Relaxed structures from a DFT study of the gas-phase silylation MoF6 + SiHCl3 → Mo(SiCl3)F5 + HF

They can include metastable forms and fragments. Learned potentials proposed many of the starting structures.

A free molecule (3 Cl, 5 F, 1 Mo and 1 Si atoms, singlet), relaxed in ωB97X-D3(BJ):
10
pbc="F F F"
Mo -0.768 -0.79 -0.152
Cl 2.734 0.103 -0.139
Si 0.969 1.026 0.172
Cl 0.753 2.57 -1.091
Cl 0.739 1.639 2.077
F -2.186 -1.222 0.926
F 0.302 -1.357 1.225
F -0.535 -2.461 -0.868
F -0.284 -0.301 -1.872
F -1.723 0.794 -0.279
